Relaxed crystal structures

Cs2KCuF6 (Fm-3m), relaxed in r2SCAN:
{"group": "Fm-3m", "cell": {"a": 8.947}, "sites": [["Cs", "8c", 0.25, 0.25, 0.25], ["K", "4a", 0, 0, 0], ["Cu", "4b", 0.5, 0.5, 0.5], ["F", "24e", 0.2874, 0, 0]]}

CuZrF6 (Fm-3m), relaxed in r2SCAN:
{"group": "Fm-3m", "cell": {"a": 8.039}, "sites": [["Zr", "4a", 0, 0, 0], ["Cu", "4b", 0.5, 0.5, 0.5], ["F", "24e", 0.2504, 0, 0]]}

Cu2Te (Fm-3m), relaxed in r2SCAN:
{"group": "Fm-3m", "cell": {"a": 6.117}, "sites": [["Te", "4a", 0, 0, 0], ["Cu", "8c", 0.25, 0.25, 0.25]]}

LaCu2In (Fm-3m), relaxed in r2SCAN:
{"group": "Fm-3m", "cell": {"a": 6.852}, "sites": [["In", "4a", 0, 0, 0], ["La", "4b", 0.5, 0.5, 0.5], ["Cu", "8c", 0.25, 0.25, 0.25]]}

Zr2CuHg (Fm-3m), relaxed in r2SCAN:
{"group": "Fm-3m", "cell": {"a": 6.8}, "sites": [["Hg", "4a", 0, 0, 0], ["Cu", "4b", 0.5, 0.5, 0.5], ["Zr", "8c", 0.25, 0.25, 0.25]]}

Pa2TcCu (Fm-3m), relaxed in r2SCAN:
{"group": "Fm-3m", "cell": {"a": 6.824}, "sites": [["Tc", "4a", 0, 0, 0], ["Cu", "4b", 0.5, 0.5, 0.5], ["Pa", "8c", 0.25, 0.25, 0.25]]}

PaCu (Pm-3m), relaxed in r2SCAN:
{"group": "Pm-3m", "cell": {"a": 3.387}, "sites": [["Pa", "1a", 0, 0, 0], ["Cu", "1b", 0.5, 0.5, 0.5]]}

Pa2CuGa6 (Fm-3m), relaxed in r2SCAN:
{"group": "Fm-3m", "cell": {"a": 8.717}, "sites": [["Cu", "4a", 0, 0, 0], ["Pa", "8c", 0.25, 0.25, 0.25], ["Ga", "24e", 0.2801, 0, 0]]}

Pa2CuSn6 (Fm-3m), relaxed in r2SCAN:
{"group": "Fm-3m", "cell": {"a": 9.584}, "sites": [["Cu", "4a", 0, 0, 0], ["Pa", "8c", 0.25, 0.25, 0.25], ["Sn", "24e", 0.2657, 0, 0]]}

Th2CuGa6 (Fm-3m), relaxed in r2SCAN:
{"group": "Fm-3m", "cell": {"a": 8.904}, "sites": [["Cu", "4a", 0, 0, 0], ["Th", "8c", 0.25, 0.25, 0.25], ["Ga", "24e", 0.2834, 0, 0]]}

Zr6CuAl (Fm-3m), relaxed in PBEsol:
{"group": "Fm-3m", "cell": {"a": 8.583}, "sites": [["Cu", "4a", 0, 0, 0], ["Al", "4b", 0.5, 0.5, 0.5], ["Zr", "24d", 0, 0.25, 0.25]]}

Zr6CuSn (Fm-3m), relaxed in PBEsol:
{"group": "Fm-3m", "cell": {"a": 8.668}, "sites": [["Cu", "4a", 0, 0, 0], ["Sn", "4b", 0.5, 0.5, 0.5], ["Zr", "24d", 0, 0.25, 0.25]]}

Zr6CuSn (Fm-3m), relaxed in r2SCAN:
{"group": "Fm-3m", "cell": {"a": 8.77}, "sites": [["Cu", "4a", 0, 0, 0], ["Sn", "4b", 0.5, 0.5, 0.5], ["Zr", "24d", 0, 0.25, 0.25]]}

Zr6CuPb (Fm-3m), relaxed in r2SCAN:
{"group": "Fm-3m", "cell": {"a": 8.813}, "sites": [["Cu", "4a", 0, 0, 0], ["Pb", "4b", 0.5, 0.5, 0.5], ["Zr", "24d", 0, 0.25, 0.25]]}

Zr5Pb3 (P63/mcm), relaxed in r2SCAN:
{"group": "P6_3/mcm", "cell": {"a": 8.626, "c": 5.864}, "sites": [["Zr", "4d", "1/3", "2/3", 0], ["Zr", "6g", 0.2479, 0, 0.25], ["Pb", "6g", 0.6099, 0, 0.25]]}

Sc2CuHg (Fm-3m), relaxed in PBEsol:
{"group": "Fm-3m", "cell": {"a": 6.704}, "sites": [["Hg", "4a", 0, 0, 0], ["Cu", "4b", 0.5, 0.5, 0.5], ["Sc", "8c", 0.25, 0.25, 0.25]]}

Sc2CuHg (Fm-3m), relaxed in r2SCAN:
{"group": "Fm-3m", "cell": {"a": 6.759}, "sites": [["Hg", "4a", 0, 0, 0], ["Cu", "4b", 0.5, 0.5, 0.5], ["Sc", "8c", 0.25, 0.25, 0.25]]}
